Relaxed structures: I4/mmm Pt2Si(101) on I4/mmm Sr2ZnN2(110)

5 cells of Pt2Si(101) on 2 of Sr2ZnN2(110), with [1-3-1] along [1-1-1]; the film is strained by +1.6% and −2.8% in the plane and +1.0% along its normal. The learned potential PET-MAD placed the film on the substrate, for up to three pairs of terminations. DFT then relaxed up to 6 Å on each side of the interface, with the rest of the substrate held and the rest of the film rigid, and the same atoms of each slab alone.

The interface (36 N, 40 Pt, 20 Si, 36 Sr and 18 Zn atoms), relaxed in r2SCAN+rVV10:
150
Lattice="2.7161 6.3919 0 -8.1484 6.3919 0 0 0 50.4" pbc="T T F"
Sr -5.431 4.302 7.624
Sr 0.002 4.302 7.624
Zn -2.72 6.39 7.564
Zn 2.713 6.39 7.564
Sr -5.432 8.483 7.625
Sr 0 8.483 7.625
N -0.002 1.817 7.675
N -2.728 4.569 7.675
N -2.718 8.209 7.675
N -5.444 10.961 7.675
Sr -0.001 2.016 10.307
Sr -2.718 4.378 10.307
N -5.438 4.57 10.269
N -0.006 4.57 10.269
Zn -5.434 6.391 10.266
Zn -0.001 6.391 10.266
N -5.434 8.212 10.268
N -0.002 8.212 10.268
Sr -2.717 8.408 10.307
Sr -5.434 10.77 10.307
Zn 0 0 13.001
N 0 1.826 13.001
Sr -5.432 4.37 13.001
Sr 0 4.369 13.001
N -2.716 4.566 13.001
Zn -2.716 6.392 13.001
N -2.716 8.218 13.001
Sr -5.432 8.414 13.001
Sr 0 8.414 13.001
N -5.432 10.957 13.001
Sr 0 2.022 15.717
Sr -2.716 4.37 15.717
N -5.432 4.566 15.717
N 0 4.566 15.717
Zn -5.432 6.392 15.717
Zn 0 6.392 15.717
N -5.432 8.218 15.717
N 0 8.218 15.717
Sr -2.716 8.414 15.717
Sr -5.432 10.761 15.717
Zn 0 0 18.433
N 0 1.826 18.433
Sr -5.432 4.37 18.433
Sr 0 4.369 18.433
N -2.716 4.566 18.433
Zn -2.716 6.392 18.433
N -2.716 8.218 18.433
Sr -5.432 8.414 18.433
Sr 0 8.414 18.433
N -5.432 10.957 18.433
Sr 0 2.022 21.149
Sr -2.716 4.37 21.149
N -5.432 4.566 21.149
N 0 4.566 21.149
Zn -5.432 6.392 21.149
Zn 0 6.392 21.149
N -5.432 8.218 21.149
N 0 8.218 21.149
Sr -2.716 8.414 21.149
Sr -5.432 10.761 21.149
Zn 0 0 23.866
N 0 1.826 23.866
Sr -5.432 4.37 23.866
Sr 0 4.369 23.866
N -2.716 4.566 23.866
Zn -2.716 6.392 23.866
N -2.716 8.218 23.866
Sr -5.432 8.414 23.866
Sr 0 8.414 23.866
N -5.432 10.957 23.866
Sr -0.013 2.042 26.493
Sr -2.7 4.35 26.6
N -5.439 4.568 26.627
N 0.027 4.593 26.605
Zn -5.427 6.391 26.585
Zn -0.005 6.407 26.579
N -5.407 8.216 26.561
N -0.049 8.227 26.554
Sr -2.72 8.387 26.559
Sr -5.439 10.769 26.609
N -0.002 1.843 28.937
N -2.763 8.116 29.204
Sr -5.523 8.309 29.235
Zn -0.079 0.094 29.326
Sr -5.371 4.244 29.259
Sr -0.032 4.26 29.34
N -2.681 4.426 29.26
Zn -2.729 6.268 29.323
Sr 0.013 8.285 29.283
N -5.403 10.947 29.352
Si -5.516 11.132 31.105
Pt -2.87 7.963 31.404
Pt -2.419 4.127 31.469
Pt 1.037 6.475 31.754
Pt -6.101 5.458 31.929
Pt -6.644 9.297 32.027
Si -0.935 2.377 32.256
Si -1.4 6.269 32.252
Si -4.655 3.659 32.371
Si -5.103 7.564 32.364
Pt -0.157 4.52 33.236
Pt -3.681 5.864 33.24
Pt -0.498 8.353 33.172
Pt -4.261 9.667 33.248
Pt -7.654 7.103 33.28
Pt -0.965 2.446 34.848
Pt -4.701 3.746 34.829
Pt -1.449 6.319 34.85
Pt -5.275 7.57 34.829
Pt -5.862 11.381 34.79
Si 0.014 4.582 35.651
Si -3.79 5.887 35.67
Si -7.628 7.119 35.656
Si -0.537 8.431 35.662
Si -4.366 9.727 35.654
Pt -2.325 4.171 36.488
Pt -6.128 5.449 36.488
Pt 0.934 6.728 36.488
Pt -2.869 8.006 36.488
Pt -6.671 9.284 36.488
Pt 0.11 4.628 38.128
Pt -3.693 5.907 38.128
Pt -7.495 7.185 38.128
Pt -0.433 8.463 38.128
Pt -4.236 9.742 38.128
Si -2.205 4.206 38.946
Si -6.008 5.484 38.946
Si 1.054 6.763 38.946
Si -2.748 8.041 38.946
Si -6.551 9.319 38.946
Pt -0.714 2.507 39.795
Pt -4.516 3.785 39.795
Pt -1.257 6.342 39.795
Pt -5.06 7.621 39.795
Pt -5.603 11.456 39.795
Pt -2.196 4.247 41.369
Pt -5.998 5.526 41.369
Pt 1.064 6.804 41.369
Pt -2.739 8.082 41.369
Pt -6.542 9.361 41.369
Si -0.792 2.554 42.342
Si -4.594 3.833 42.342
Si -1.335 6.389 42.342
Si -5.137 7.668 42.342
Si -5.68 11.503 42.342
Pt 0.145 4.676 42.847
Pt -3.657 5.954 42.847
Pt -7.46 7.233 42.847
Pt -0.398 8.511 42.847
Pt -4.2 9.79 42.847

The strained slab of I4/mmm Pt2Si(101) alone (40 Pt and 20 Si atoms), relaxed in r2SCAN+rVV10:
60
Lattice="2.7161 6.3919 0 -8.1484 6.3919 0 0 0 25.6" pbc="T T F"
Pt -2.368 4.106 7.247
Pt -6.171 5.385 7.247
Pt 0.891 6.663 7.247
Pt -2.911 7.941 7.247
Pt -6.714 9.22 7.247
Si -0.889 2.394 7.789
Si -1.432 6.229 7.789
Si -5.235 7.508 7.789
Si -1.975 10.065 7.789
Si -5.778 11.343 7.789
Pt -0.017 4.535 8.72
Pt -3.82 5.813 8.72
Pt -7.622 7.092 8.72
Pt -0.56 8.37 8.72
Pt -4.363 9.648 8.72
Pt -0.948 2.448 10.311
Pt -4.751 3.727 10.311
Pt -1.491 6.284 10.311
Pt -5.294 7.562 10.311
Pt -5.837 11.397 10.311
Si -0.007 4.585 11.157
Si -3.81 5.864 11.157
Si -7.612 7.142 11.157
Si -0.55 8.421 11.157
Si -4.353 9.699 11.157
Pt -2.321 4.165 11.984
Pt -6.123 5.443 11.984
Pt 0.939 6.722 11.984
Pt -2.864 8 11.984
Pt -6.667 9.279 11.984
Pt 0.114 4.622 13.624
Pt -3.688 5.901 13.624
Pt -7.491 7.179 13.624
Pt -0.429 8.458 13.624
Pt -4.231 9.736 13.624
Si -2.2 4.2 14.441
Si -6.003 5.478 14.441
Si 1.059 6.757 14.441
Si -2.744 8.035 14.441
Si -6.546 9.314 14.441
Pt -0.709 2.501 15.291
Pt -4.512 3.779 15.291
Pt -1.252 6.336 15.291
Pt -5.055 7.615 15.291
Pt -5.598 11.45 15.291
Pt -2.191 4.241 16.865
Pt -5.994 5.52 16.865
Pt 1.068 6.798 16.865
Pt -2.734 8.076 16.865
Pt -6.537 9.355 16.865
Si -0.787 2.549 17.838
Si -4.589 3.827 17.838
Si -1.33 6.384 17.838
Si -5.133 7.662 17.838
Si -5.676 11.497 17.838
Pt 0.15 4.67 18.343
Pt -3.652 5.949 18.343
Pt -7.455 7.227 18.343
Pt -0.393 8.505 18.343
Pt -4.196 9.784 18.343
